Relaxed structures from a DFT study of Si substituting for Al at the coincidence interface of NiAl(110) with Ta-terminated WC-type TaN(0001)

They can include metastable forms and reference structures, such as a clean host or a free molecule. Learned potentials proposed many of the starting structures, and made any amorphous part.

A periodic cell (Al77N60Ni78SiTa80), relaxed in r2SCAN with the first 66 atoms held:
296
Lattice="-8.5906 8.0993 0 -5.7271 -12.149 0 -0.0582 0.4346 23.472" pbc="T T T"
Ni -6.718 -8.091 0.208
Ni -8.602 -3.862 0.227
Ni -9.191 -7.837 0.317
Ni -6.102 -4.305 0.259
Ni -3.56 -4.176 0.258
Ni -12.082 -3.805 0.308
Ni -11.728 -0.152 0.332
Ni -0.564 -0.095 0.284
Ni -8.913 0.208 0.302
Ni -9.167 4.173 0.252
Ni -5.968 4.305 0.345
Al -4.942 -9.923 0.364
Al -4.818 -6.424 0.356
Al -10.448 -5.653 0.384
Al -2.179 -2.166 0.442
Al -10.343 -2.115 0.378
Al -7.555 -1.764 0.414
Al -1.997 1.885 0.4
Al -10.459 2.085 0.374
Al -7.443 2.376 0.408
Al -7.668 6.096 0.378
Al -4.993 -2.033 0.492
Ni -3.462 -0.178 0.512
Ni -6.156 0.343 0.475
Al -4.598 2.141 0.517
Al -7.687 -6.005 0.758
N -4.347 -6.405 20.047
N -5.057 -9.253 20.054
N -7.192 -7.238 20.104
N -9.377 -5.212 20.108
N -6.496 -4.389 20.088
N -3.619 -3.574 20.053
N -11.529 -3.186 20.069
N -8.662 -2.391 20.101
N -5.774 -1.571 20.094
N -2.891 -0.736 20.09
N -10.801 -0.348 20.075
N -7.946 0.446 20.101
N -5.075 1.257 20.11
N -2.199 2.089 20.079
N -10.095 2.502 20.054
N -7.24 3.281 20.074
N -4.354 4.089 20.077
N -9.35 5.323 20.077
N -6.504 6.116 20.08
N -8.64 8.171 20.066
Ta -6.258 -10.439 21.516
Ta -8.389 -8.433 21.543
Ta -5.473 -7.631 21.539
Ta -10.57 -6.49 21.504
Ta -4.807 -4.744 21.475
Ta -12.706 -4.4 21.525
Ta -6.971 -2.798 21.55
Ta -4.045 -1.955 21.532
Ta -12.017 -1.556 21.528
Ta -1.183 -1.141 21.531
Ta -9.159 -0.771 21.541
Ta -11.3 1.288 21.519
Ta -8.502 2.066 21.524
Ta -5.632 2.887 21.543
Ta -10.563 4.123 21.522
Ta -7.689 4.861 21.549
Ta -7.681 -5.612 21.599
Ta -9.924 -3.611 21.555
Ta -6.274 0.002 21.598
Ta -3.388 0.92 21.597
Ni -3.38 -6.102 2.35
Ni -11.927 -1.971 2.343
Ni -6.303 -10.112 2.409
Al -4.818 -8.117 2.395
Ni -11.885 -5.941 2.379
Al -4.809 -4.051 2.417
Al -13.407 -3.991 2.358
Al -1.967 -4.04 2.378
Al -10.445 -3.924 2.405
Ni -8.963 -1.929 2.431
Al -1.957 -0.012 2.428
Al -10.434 0.054 2.373
Ni -9.017 2.123 2.379
Al -7.605 4.179 2.383
Ni -9.122 6.113 2.383
Al -7.702 -8.071 2.475
Ni -6.168 -6.072 2.542
Al -7.587 -3.969 2.476
Ni -3.46 -2.01 2.513
Ni -6.225 -1.934 2.545
Al -7.605 0.13 2.452
Al -4.808 0.068 2.519
Ni -6.154 2.142 2.497
Ni -3.341 2.05 2.528
Al -4.759 4.151 2.461
Ni -9.133 -5.992 2.585
Ni -11.94 -3.956 4.386
Ni -3.364 -3.968 4.434
Al -13.375 -1.964 4.393
Al -10.484 -1.963 4.413
Ni -11.908 0.043 4.383
Ni -0.493 0.045 4.413
Al -10.496 2.09 4.4
Ni -9.066 4.123 4.386
Al -7.633 6.141 4.409
Al -7.647 -10.067 4.486
Ni -9.101 -8.027 4.526
Ni -6.222 -8.037 4.461
Al -10.541 -5.999 4.525
Al -7.65 -6.017 4.529
Al -4.747 -6.029 4.47
Ni -9.063 -3.995 4.488
Ni -6.211 -4.02 4.503
Al -7.643 -1.966 4.526
Al -4.812 -1.963 4.544
Al -1.921 -1.975 4.451
Ni -3.366 0.047 4.508
Ni -9.053 0.067 4.455
Ni -6.227 0.08 4.541
Al -7.644 2.105 4.48
Al -4.781 2.089 4.535
Ni -6.204 4.103 4.465
Ni -6.194 -10.029 6.44
Al -4.746 -8.024 6.428
Ni -3.328 -5.972 6.445
Al -13.377 -3.979 6.407
Ni -11.929 -1.97 6.418
Al -10.505 0.061 6.435
Al -10.487 4.123 6.439
Al -7.636 -8.015 6.517
Ni -11.973 -6.001 6.514
Ni -6.192 -6.011 6.524
Al -10.523 -4.005 6.481
Al -4.793 -3.963 6.49
Ni -9.101 -1.98 6.507
Ni -3.324 -1.958 6.509
Al -7.666 0.056 6.544
Al -1.908 0.078 6.457
Ni -9.095 2.093 6.481
Ni -3.337 2.109 6.521
Al -7.633 4.097 6.473
Ni -9.048 6.136 6.451
Ni -9.093 -6.02 6.579
Al -7.654 -3.989 6.551
Ni -6.242 -1.95 6.578
Al -4.778 0.065 6.56
Ni -6.216 2.059 6.559
Al -4.802 4.108 6.558
Ni -12.034 -4.03 8.441
Al -13.359 -1.947 8.443
Ni -11.912 0.029 8.428
Ni -0.482 0.114 8.405
Al -7.59 -9.985 8.524
Ni -6.117 -7.966 8.473
Al -4.737 -5.956 8.501
Ni -3.359 -3.929 8.454
Al -10.542 -2.034 8.513
Al -1.842 -1.919 8.49
Ni -9.169 0.014 8.525
Ni -3.245 0.101 8.525
Al -7.692 2.016 8.548
Al -10.554 2.062 8.479
Ni -9.052 4.067 8.479
Al -7.669 6.08 8.534
Ni -9.032 -8.006 8.581
Al -10.575 -6.076 8.573
Al -7.615 -5.953 8.582
Ni -9.146 -4.023 8.571
Ni -6.174 -3.925 8.583
Al -7.7 -1.972 8.588
Al -4.745 -1.892 8.551
Ni -6.231 0.06 8.62
Al -4.719 2.074 8.585
Ni -6.256 4.014 8.605
Si -10.531 4.135 10.198
Al -13.593 -4.056 10.448
Ni -6.097 -9.78 10.482
Al -4.573 -7.935 10.469
Al -7.432 -7.774 10.55
Al -10.772 -4.235 10.513
Ni -12.005 -2.226 10.466
Al -10.583 -0.108 10.546
Al -1.849 0.244 10.537
Ni -5.976 -5.817 10.599
Ni -3.45 -5.707 10.613
Al -7.686 -4.021 10.578
Al -4.754 -3.601 10.586
Al -4.628 -0.111 10.58
Al -7.836 0.23 10.59
Ni -5.995 1.868 10.632
Al -7.657 3.695 10.614
Al -4.738 4.112 10.582
Ni -9.147 -5.978 10.694
Ni -9.171 -2.105 10.664
Ni -2.89 -1.907 10.707
Ni -6.398 -1.762 10.65
Ni -9.606 2.104 10.741
Ni -3.181 2.237 10.659
Ni -9.002 5.792 10.687
Ni -6.461 5.942 10.702
Ta -6.288 -10.527 12.827
Ta -11.99 -1.503 12.829
Ta -10.546 4.107 12.764
Ta -8.501 -8.456 12.907
Ta -5.634 -7.646 12.892
Ta -10.555 -6.403 12.897
Ta -7.684 -5.669 12.884
Ta -4.854 -4.873 12.923
Ta -12.633 -4.386 12.89
Ta -9.775 -3.56 12.893
Ta -6.979 -2.779 12.905
Ta -4.193 -1.991 12.873
Ta -1.237 -1.179 12.878
Ta -9.116 -0.72 12.909
Ta -6.279 0.064 12.896
Ta -3.428 0.856 12.888
Ta -11.257 1.283 12.872
Ta -8.331 2.086 12.889
Ta -5.572 2.914 12.911
Ta -7.666 4.973 12.953
N -5.078 -9.272 14.32
N -4.356 -6.441 14.35
N -9.347 -5.204 14.35
N -3.648 -3.592 14.306
N -11.482 -3.161 14.332
N -2.932 -0.768 14.326
N -10.79 -0.34 14.341
N -2.223 2.069 14.334
N -10.058 2.484 14.308
N -9.361 5.326 14.33
N -8.639 8.15 14.33
N -7.24 -7.247 14.363
N -6.506 -4.413 14.353
N -8.639 -2.358 14.361
N -5.799 -1.567 14.359
N -7.916 0.464 14.371
N -5.071 1.274 14.354
N -7.209 3.315 14.38
N -4.366 4.122 14.375
N -6.48 6.147 14.368
Ta -6.262 -10.477 15.748
Ta -11.987 -1.56 15.748
Ta -10.556 4.107 15.731
Ta -8.414 -8.453 15.778
Ta -5.549 -7.647 15.763
Ta -10.553 -6.414 15.784
Ta -7.695 -5.614 15.78
Ta -4.829 -4.807 15.765
Ta -12.7 -4.386 15.763
Ta -9.836 -3.58 15.773
Ta -6.977 -2.78 15.782
Ta -4.114 -1.971 15.76
Ta -1.253 -1.157 15.756
Ta -9.122 -0.747 15.779
Ta -6.26 0.058 15.784
Ta -3.399 0.861 15.771
Ta -11.271 1.274 15.754
Ta -8.408 2.088 15.773
Ta -5.546 2.894 15.787
Ta -7.694 4.924 15.785
N -5.067 -9.259 17.197
N -7.217 -7.233 17.22
N -4.352 -6.426 17.2
N -9.358 -5.207 17.224
N -6.505 -4.402 17.22
N -3.63 -3.584 17.195
N -11.508 -3.179 17.207
N -8.646 -2.373 17.224
N -5.782 -1.564 17.222
N -2.919 -0.751 17.211
N -10.795 -0.348 17.206
N -7.929 0.459 17.224
N -5.066 1.266 17.228
N -2.204 2.077 17.212
N -10.08 2.492 17.195
N -7.216 3.293 17.224
N -4.353 4.101 17.225
N -9.367 5.323 17.202
N -6.498 6.136 17.218
N -8.645 8.159 17.2
Ta -6.259 -10.467 18.642
Ta -5.544 -7.631 18.647
Ta -4.829 -4.796 18.636
Ta -12.704 -4.398 18.648
Ta -11.989 -1.56 18.644
Ta -11.273 1.277 18.639
Ta -10.555 4.115 18.633
Ta -8.408 -8.448 18.663
Ta -10.557 -6.427 18.659
Ta -7.693 -5.614 18.682
Ta -9.842 -3.591 18.665
Ta -6.98 -2.778 18.669
Ta -4.109 -1.959 18.654
Ta -1.246 -1.15 18.65
Ta -9.127 -0.758 18.663
Ta -6.26 0.051 18.679
Ta -3.396 0.868 18.672
Ta -8.414 2.076 18.655
Ta -5.548 2.88 18.67
Ta -7.695 4.916 18.658

A periodic cell (Al77N60Ni78SiTa80), relaxed in r2SCAN with the first 66 atoms held:
296
Lattice="-8.5906 8.0993 0 -5.7271 -12.149 0 -0.0582 0.4346 23.472" pbc="T T T"
Ni -6.718 -8.091 0.208
Ni -8.602 -3.862 0.227
Ni -9.191 -7.837 0.317
Ni -6.102 -4.305 0.259
Ni -3.56 -4.176 0.258
Ni -12.082 -3.805 0.308
Ni -11.728 -0.152 0.332
Ni -0.564 -0.095 0.284
Ni -8.913 0.208 0.302
Ni -9.167 4.173 0.252
Ni -5.968 4.305 0.345
Al -4.942 -9.923 0.364
Al -4.818 -6.424 0.356
Al -10.448 -5.653 0.384
Al -2.179 -2.166 0.442
Al -10.343 -2.115 0.378
Al -7.555 -1.764 0.414
Al -1.997 1.885 0.4
Al -10.459 2.085 0.374
Al -7.443 2.376 0.408
Al -7.668 6.096 0.378
Al -4.993 -2.033 0.492
Ni -3.462 -0.178 0.512
Ni -6.156 0.343 0.475
Al -4.598 2.141 0.517
Al -7.687 -6.005 0.758
N -4.347 -6.405 20.047
N -5.057 -9.253 20.054
N -7.192 -7.238 20.104
N -9.377 -5.212 20.108
N -6.496 -4.389 20.088
N -3.619 -3.574 20.053
N -11.529 -3.186 20.069
N -8.662 -2.391 20.101
N -5.774 -1.571 20.094
N -2.891 -0.736 20.09
N -10.801 -0.348 20.075
N -7.946 0.446 20.101
N -5.075 1.257 20.11
N -2.199 2.089 20.079
N -10.095 2.502 20.054
N -7.24 3.281 20.074
N -4.354 4.089 20.077
N -9.35 5.323 20.077
N -6.504 6.116 20.08
N -8.64 8.171 20.066
Ta -6.258 -10.439 21.516
Ta -8.389 -8.433 21.543
Ta -5.473 -7.631 21.539
Ta -10.57 -6.49 21.504
Ta -4.807 -4.744 21.475
Ta -12.706 -4.4 21.525
Ta -6.971 -2.798 21.55
Ta -4.045 -1.955 21.532
Ta -12.017 -1.556 21.528
Ta -1.183 -1.141 21.531
Ta -9.159 -0.771 21.541
Ta -11.3 1.288 21.519
Ta -8.502 2.066 21.524
Ta -5.632 2.887 21.543
Ta -10.563 4.123 21.522
Ta -7.689 4.861 21.549
Ta -7.681 -5.612 21.599
Ta -9.924 -3.611 21.555
Ta -6.274 0.002 21.598
Ta -3.388 0.92 21.597
Ni -11.926 -1.968 2.344
Ni -6.301 -10.104 2.409
Al -4.812 -8.11 2.402
Ni -3.38 -6.096 2.35
Ni -11.881 -5.933 2.377
Al -13.407 -3.985 2.357
Al -4.809 -4.043 2.415
Al -1.969 -4.034 2.374
Al -10.44 -3.918 2.401
Ni -8.963 -1.919 2.432
Al -1.956 -0.003 2.429
Al -10.435 0.061 2.38
Ni -9.018 2.13 2.376
Al -7.601 4.185 2.376
Ni -9.123 6.117 2.383
Al -7.693 -8.062 2.48
Ni -6.164 -6.065 2.542
Al -7.582 -3.959 2.47
Ni -3.46 -2 2.514
Ni -6.223 -1.919 2.544
Al -7.606 0.14 2.456
Al -4.804 0.08 2.522
Ni -3.335 2.064 2.529
Ni -6.147 2.15 2.493
Al -4.75 4.16 2.455
Ni -9.126 -5.982 2.585
Ni -11.936 -3.944 4.376
Ni -3.367 -3.948 4.425
Al -1.92 -1.958 4.449
Al -13.372 -1.949 4.395
Al -10.48 -1.946 4.413
Ni -11.905 0.06 4.408
Ni -0.49 0.055 4.418
Al -10.496 2.106 4.396
Ni -9.063 4.14 4.371
Ni -6.189 4.118 4.445
Al -7.625 6.157 4.403
Al -7.642 -10.052 4.49
Ni -9.095 -8.011 4.526
Ni -6.214 -8.02 4.472
Al -10.534 -5.983 4.521
Al -7.644 -6.003 4.531
Al -4.746 -6.014 4.47
Ni -9.055 -3.982 4.477
Ni -6.21 -4.004 4.498
Al -7.638 -1.948 4.525
Al -4.814 -1.944 4.544
Ni -9.051 0.086 4.475
Ni -6.225 0.098 4.548
Ni -3.361 0.06 4.515
Al -7.634 2.122 4.468
Al -4.774 2.104 4.537
Ni -6.188 -9.996 6.444
Ni -3.326 -5.943 6.436
Al -13.372 -3.951 6.404
Ni -11.925 -1.942 6.411
Al -7.603 4.127 6.435
Al -10.484 4.155 6.42
Ni -9.033 6.161 6.444
Al -7.633 -7.993 6.525
Al -4.728 -7.995 6.458
Ni -11.96 -5.966 6.512
Ni -6.188 -5.993 6.53
Al -10.513 -3.98 6.468
Al -7.65 -3.966 6.55
Al -4.801 -3.939 6.482
Ni -9.091 -1.953 6.499
Ni -3.327 -1.932 6.507
Al -10.499 0.092 6.465
Al -1.9 0.101 6.463
Ni -9.079 2.131 6.451
Ni -3.331 2.13 6.529
Ni -9.091 -5.999 6.578
Ni -6.243 -1.918 6.585
Al -7.678 0.08 6.567
Al -4.772 0.089 6.566
Ni -6.218 2.074 6.56
Al -4.798 4.129 6.556
Ni -12.026 -3.972 8.43
Ni -3.369 -3.907 8.403
Al -13.367 -1.902 8.434
Ni -0.473 0.136 8.411
Al -10.53 2.131 8.444
Ni -8.992 4.13 8.374
Al -7.584 -9.954 8.534
Ni -6.115 -7.931 8.492
Al -4.73 -5.929 8.503
Al -10.521 -2.013 8.472
Al -1.833 -1.898 8.489
Ni -11.853 0.068 8.531
Ni -3.23 0.127 8.538
Al -7.65 6.131 8.536
Ni -9.043 -7.982 8.583
Al -10.574 -6.044 8.574
Al -7.618 -5.926 8.584
Ni -9.139 -3.993 8.568
Ni -6.172 -3.897 8.592
Al -7.695 -1.942 8.589
Al -4.73 -1.868 8.56
Ni -9.222 0.051 8.639
Ni -6.227 0.079 8.618
Al -7.703 2.032 8.55
Al -4.719 2.095 8.586
Ni -6.262 4.037 8.601
Al -10.46 4.136 10.197
Al -13.559 -3.966 10.444
Ni -11.965 -2.121 10.389
Ni -6.096 -9.728 10.508
Al -4.559 -7.906 10.498
Al -10.785 -4.176 10.507
Al -1.824 0.279 10.546
Al -7.456 -7.732 10.555
Ni -5.971 -5.801 10.602
Ni -3.454 -5.713 10.597
Al -7.693 -4.009 10.579
Al -4.71 -3.597 10.575
Ni -9.186 -2.064 10.645
Ni -6.375 -1.768 10.648
Si -10.593 -0.185 10.618
Al -4.637 -0.074 10.58
Al -7.799 0.22 10.596
Ni -6.016 1.903 10.619
Al -7.702 3.718 10.595
Al -4.749 4.126 10.582
Ni -9.2 -5.939 10.703
Ni -2.89 -1.833 10.708
Ni -9.636 1.918 10.742
Ni -3.184 2.255 10.662
Ni -8.954 5.898 10.701
Ni -6.431 5.969 10.704
Ta -6.293 -10.529 12.838
Ta -12.001 -1.523 12.815
Ta -10.562 4.096 12.82
Ta -8.502 -8.46 12.909
Ta -5.646 -7.657 12.896
Ta -10.558 -6.407 12.902
Ta -7.684 -5.669 12.881
Ta -4.846 -4.88 12.915
Ta -12.638 -4.398 12.886
Ta -9.772 -3.568 12.896
Ta -6.978 -2.777 12.903
Ta -4.19 -1.995 12.873
Ta -1.252 -1.186 12.883
Ta -9.119 -0.719 12.897
Ta -6.28 0.063 12.9
Ta -3.428 0.851 12.892
Ta -11.261 1.267 12.854
Ta -8.334 2.091 12.884
Ta -5.57 2.909 12.908
Ta -7.674 4.968 12.949
N -5.08 -9.277 14.319
N -4.359 -6.446 14.345
N -9.348 -5.207 14.35
N -6.506 -4.415 14.349
N -3.654 -3.596 14.316
N -11.486 -3.169 14.33
N -2.936 -0.772 14.332
N -10.796 -0.348 14.328
N -2.224 2.066 14.338
N -10.063 2.473 14.311
N -9.363 5.325 14.337
N -8.644 8.144 14.332
N -7.244 -7.248 14.364
N -8.641 -2.357 14.356
N -5.8 -1.569 14.359
N -7.919 0.465 14.366
N -5.072 1.272 14.356
N -7.211 3.312 14.378
N -4.368 4.119 14.377
N -6.484 6.141 14.369
Ta -11.99 -1.564 15.745
Ta -10.559 4.103 15.738
Ta -6.264 -10.48 15.752
Ta -8.415 -8.455 15.78
Ta -5.55 -7.65 15.762
Ta -10.555 -6.416 15.785
Ta -7.697 -5.615 15.779
Ta -4.832 -4.81 15.765
Ta -12.702 -4.39 15.763
Ta -9.838 -3.581 15.771
Ta -6.978 -2.781 15.781
Ta -4.117 -1.974 15.763
Ta -1.256 -1.16 15.761
Ta -9.125 -0.75 15.775
Ta -6.262 0.056 15.784
Ta -3.402 0.86 15.774
Ta -11.273 1.269 15.751
Ta -8.41 2.085 15.772
Ta -5.548 2.892 15.787
Ta -7.696 4.92 15.786
N -5.067 -9.262 17.197
N -7.218 -7.234 17.22
N -4.353 -6.429 17.198
N -9.359 -5.208 17.224
N -6.506 -4.403 17.218
N -3.633 -3.587 17.197
N -11.51 -3.181 17.206
N -8.648 -2.374 17.222
N -5.784 -1.566 17.222
N -2.921 -0.753 17.213
N -10.797 -0.35 17.202
N -7.931 0.457 17.222
N -5.068 1.265 17.228
N -2.206 2.076 17.213
N -10.082 2.488 17.196
N -7.218 3.291 17.223
N -4.355 4.099 17.225
N -9.369 5.321 17.205
N -6.5 6.134 17.217
N -8.647 8.157 17.201
Ta -6.26 -10.468 18.643
Ta -5.545 -7.632 18.647
Ta -4.83 -4.798 18.636
Ta -12.705 -4.399 18.648
Ta -11.989 -1.561 18.642
Ta -11.274 1.275 18.638
Ta -10.556 4.114 18.636
Ta -8.408 -8.449 18.664
Ta -10.557 -6.428 18.659
Ta -7.694 -5.614 18.682
Ta -9.843 -3.592 18.665
Ta -6.981 -2.779 18.668
Ta -4.11 -1.959 18.656
Ta -1.247 -1.151 18.652
Ta -9.128 -0.759 18.662
Ta -6.261 0.05 18.679
Ta -3.397 0.867 18.673
Ta -8.414 2.075 18.655
Ta -5.549 2.879 18.67
Ta -7.696 4.915 18.658

A periodic cell (Al77N60Ni78SiTa80), relaxed in r2SCAN with the first 66 atoms held:
296
Lattice="-8.5906 8.0993 0 -5.7271 -12.149 0 -0.0582 0.4346 23.472" pbc="T T T"
Ni -6.718 -8.091 0.208
Ni -8.602 -3.862 0.227
Ni -9.191 -7.837 0.317
Ni -6.102 -4.305 0.259
Ni -3.56 -4.176 0.258
Ni -12.082 -3.805 0.308
Ni -11.728 -0.152 0.332
Ni -0.564 -0.095 0.284
Ni -8.913 0.208 0.302
Ni -9.167 4.173 0.252
Ni -5.968 4.305 0.345
Al -4.942 -9.923 0.364
Al -4.818 -6.424 0.356
Al -10.448 -5.653 0.384
Al -2.179 -2.166 0.442
Al -10.343 -2.115 0.378
Al -7.555 -1.764 0.414
Al -1.997 1.885 0.4
Al -10.459 2.085 0.374
Al -7.443 2.376 0.408
Al -7.668 6.096 0.378
Al -4.993 -2.033 0.492
Ni -3.462 -0.178 0.512
Ni -6.156 0.343 0.475
Al -4.598 2.141 0.517
Al -7.687 -6.005 0.758
N -4.347 -6.405 20.047
N -5.057 -9.253 20.054
N -7.192 -7.238 20.104
N -9.377 -5.212 20.108
N -6.496 -4.389 20.088
N -3.619 -3.574 20.053
N -11.529 -3.186 20.069
N -8.662 -2.391 20.101
N -5.774 -1.571 20.094
N -2.891 -0.736 20.09
N -10.801 -0.348 20.075
N -7.946 0.446 20.101
N -5.075 1.257 20.11
N -2.199 2.089 20.079
N -10.095 2.502 20.054
N -7.24 3.281 20.074
N -4.354 4.089 20.077
N -9.35 5.323 20.077
N -6.504 6.116 20.08
N -8.64 8.171 20.066
Ta -6.258 -10.439 21.516
Ta -8.389 -8.433 21.543
Ta -5.473 -7.631 21.539
Ta -10.57 -6.49 21.504
Ta -4.807 -4.744 21.475
Ta -12.706 -4.4 21.525
Ta -6.971 -2.798 21.55
Ta -4.045 -1.955 21.532
Ta -12.017 -1.556 21.528
Ta -1.183 -1.141 21.531
Ta -9.159 -0.771 21.541
Ta -11.3 1.288 21.519
Ta -8.502 2.066 21.524
Ta -5.632 2.887 21.543
Ta -10.563 4.123 21.522
Ta -7.689 4.861 21.549
Ta -7.681 -5.612 21.599
Ta -9.924 -3.611 21.555
Ta -6.274 0.002 21.598
Ta -3.388 0.92 21.597
Ni -11.933 -1.968 2.345
Ni -6.307 -10.104 2.41
Al -4.822 -8.111 2.399
Ni -3.383 -6.098 2.351
Ni -11.887 -5.935 2.376
Al -13.411 -3.985 2.358
Al -4.811 -4.046 2.416
Al -1.969 -4.036 2.377
Al -10.449 -3.918 2.404
Ni -8.967 -1.922 2.432
Al -1.958 -0.006 2.428
Al -10.438 0.06 2.376
Ni -9.02 2.128 2.378
Al -7.604 4.183 2.382
Ni -9.124 6.116 2.382
Al -7.703 -8.063 2.479
Ni -6.171 -6.065 2.544
Al -7.588 -3.961 2.47
Ni -3.46 -2.003 2.515
Ni -6.227 -1.924 2.543
Al -7.607 0.137 2.451
Al -4.807 0.076 2.518
Ni -6.152 2.148 2.495
Ni -3.34 2.059 2.527
Al -4.758 4.158 2.46
Ni -9.134 -5.983 2.582
Al -4.793 -10.048 4.397
Ni -3.369 -3.957 4.432
Ni -11.947 -3.942 4.383
Al -10.489 -1.946 4.415
Ni -11.914 0.058 4.392
Ni -0.498 0.055 4.416
Al -10.499 2.102 4.399
Ni -9.066 4.134 4.381
Al -7.634 6.153 4.404
Al -7.653 -10.055 4.488
Ni -9.105 -8.012 4.535
Ni -6.232 -8.022 4.469
Al -10.542 -5.982 4.519
Al -7.657 -6.004 4.53
Al -4.754 -6.018 4.471
Ni -9.064 -3.976 4.477
Ni -6.22 -4.01 4.495
Al -7.645 -1.952 4.524
Al -4.818 -1.953 4.54
Al -1.921 -1.965 4.452
Ni -9.053 0.084 4.461
Ni -6.227 0.09 4.537
Ni -3.367 0.05 4.509
Al -7.64 2.119 4.474
Al -4.78 2.1 4.534
Ni -6.197 4.115 4.464
Ni -6.213 -10 6.447
Al -4.754 -8.003 6.435
Ni -3.334 -5.952 6.444
Al -13.391 -3.951 6.407
Ni -11.938 -1.945 6.419
Al -10.506 0.085 6.44
Al -10.486 4.141 6.431
Al -7.664 -7.995 6.541
Ni -11.975 -5.96 6.498
Ni -6.209 -6.001 6.528
Al -10.525 -3.973 6.469
Al -7.659 -3.97 6.549
Al -4.816 -3.951 6.476
Ni -9.099 -1.957 6.507
Ni -3.335 -1.946 6.502
Al -7.667 0.076 6.545
Al -1.911 0.09 6.461
Ni -9.084 2.117 6.472
Ni -3.341 2.118 6.52
Al -7.607 4.12 6.462
Ni -9.039 6.15 6.45
Ni -9.104 -5.994 6.574
Ni -6.246 -1.931 6.58
Al -4.779 0.077 6.558
Ni -6.214 2.078 6.553
Al -4.804 4.129 6.572
Ni -12.041 -3.987 8.425
Ni -3.394 -3.917 8.388
Al -13.377 -1.914 8.445
Ni -11.909 0.064 8.436
Ni -0.492 0.136 8.417
Ni -9.009 4.108 8.403
Al -7.613 -9.948 8.533
Ni -6.134 -7.942 8.478
Al -4.745 -5.938 8.502
Al -10.542 -2.005 8.505
Al -1.844 -1.901 8.487
Ni -9.17 0.042 8.534
Ni -3.242 0.118 8.534
Al -7.699 2.042 8.547
Al -10.547 2.097 8.476
Al -7.658 6.112 8.536
Al -10.591 -6.032 8.551
Al -7.631 -5.936 8.581
Ni -9.148 -3.998 8.56
Ni -6.182 -3.904 8.593
Al -7.701 -1.952 8.594
Al -4.742 -1.869 8.561
Ni -6.238 0.084 8.619
Al -4.723 2.075 8.562
Ni -9.116 -7.977 8.688
Ni -6.213 4.026 8.689
Al -10.521 4.169 10.196
Al -13.584 -4.005 10.446
Ni -12.012 -2.189 10.446
Ni -6.13 -9.74 10.497
Al -4.581 -7.931 10.464
Al -10.781 -4.192 10.496
Al -1.848 0.316 10.549
Al -7.429 -7.72 10.562
Ni -5.964 -5.79 10.608
Ni -3.455 -5.75 10.613
Al -7.713 -4.04 10.578
Al -4.718 -3.598 10.572
Ni -6.38 -1.763 10.649
Al -10.588 -0.119 10.551
Al -4.654 -0.056 10.58
Al -7.819 0.231 10.589
Ni -6.021 1.948 10.586
Al -7.735 3.723 10.609
Si -4.775 4.116 10.623
Ni -9.252 -6.021 10.681
Ni -9.168 -2.107 10.667
Ni -2.891 -1.795 10.719
Ni -3.248 2.307 10.665
Ni -8.949 5.887 10.7
Ni -6.393 5.905 10.699
Ni -9.603 2.051 10.752
Ta -6.276 -10.525 12.837
Ta -11.984 -1.507 12.827
Ta -10.552 4.107 12.823
Ta -8.482 -8.463 12.909
Ta -5.631 -7.647 12.891
Ta -10.556 -6.42 12.891
Ta -7.687 -5.675 12.881
Ta -4.844 -4.871 12.918
Ta -12.631 -4.397 12.883
Ta -9.773 -3.571 12.89
Ta -6.978 -2.782 12.897
Ta -4.191 -1.993 12.87
Ta -1.244 -1.179 12.879
Ta -9.113 -0.72 12.906
Ta -6.275 0.068 12.897
Ta -3.421 0.851 12.894
Ta -11.252 1.284 12.874
Ta -8.326 2.09 12.886
Ta -5.561 2.915 12.891
Ta -7.673 4.971 12.96
N -5.073 -9.272 14.322
N -4.354 -6.441 14.349
N -9.347 -5.211 14.346
N -6.505 -4.416 14.348
N -3.65 -3.592 14.318
N -11.481 -3.167 14.329
N -2.931 -0.769 14.33
N -10.787 -0.342 14.34
N -2.216 2.067 14.337
N -10.054 2.48 14.317
N -9.358 5.329 14.339
N -8.637 8.147 14.329
N -7.236 -7.25 14.362
N -8.638 -2.361 14.354
N -5.799 -1.568 14.355
N -7.914 0.464 14.369
N -5.066 1.273 14.352
N -7.204 3.313 14.377
N -4.362 4.116 14.368
N -6.477 6.141 14.368
Ta -11.984 -1.562 15.748
Ta -10.555 4.106 15.74
Ta -6.258 -10.478 15.751
Ta -8.411 -8.455 15.779
Ta -5.546 -7.648 15.763
Ta -10.551 -6.417 15.783
Ta -7.694 -5.616 15.778
Ta -4.83 -4.808 15.766
Ta -12.697 -4.389 15.761
Ta -9.835 -3.583 15.77
Ta -6.976 -2.782 15.778
Ta -4.114 -1.972 15.762
Ta -1.252 -1.158 15.76
Ta -9.12 -0.749 15.777
Ta -6.259 0.057 15.783
Ta -3.398 0.861 15.773
Ta -11.269 1.272 15.757
Ta -8.405 2.087 15.774
Ta -5.544 2.892 15.784
Ta -7.691 4.922 15.788
N -5.065 -9.26 17.198
N -7.216 -7.234 17.22
N -4.351 -6.427 17.2
N -9.357 -5.208 17.223
N -6.505 -4.403 17.218
N -3.631 -3.585 17.198
N -11.507 -3.181 17.206
N -8.645 -2.375 17.222
N -5.782 -1.565 17.221
N -2.918 -0.752 17.212
N -10.793 -0.349 17.205
N -7.928 0.458 17.223
N -5.065 1.266 17.227
N -2.203 2.077 17.213
N -10.079 2.49 17.198
N -7.213 3.292 17.224
N -4.352 4.099 17.223
N -9.366 5.323 17.205
N -6.496 6.134 17.217
N -8.643 8.158 17.2
Ta -6.258 -10.467 18.643
Ta -5.544 -7.632 18.647
Ta -4.829 -4.797 18.636
Ta -12.703 -4.399 18.648
Ta -11.988 -1.561 18.643
Ta -11.273 1.276 18.64
Ta -10.554 4.115 18.636
Ta -8.407 -8.449 18.663
Ta -10.556 -6.428 18.659
Ta -7.692 -5.614 18.681
Ta -9.842 -3.592 18.664
Ta -6.98 -2.779 18.668
Ta -4.109 -1.959 18.655
Ta -1.246 -1.151 18.652
Ta -9.126 -0.759 18.663
Ta -6.26 0.051 18.679
Ta -3.395 0.868 18.673
Ta -8.413 2.076 18.656
Ta -5.547 2.88 18.669
Ta -7.694 4.915 18.659
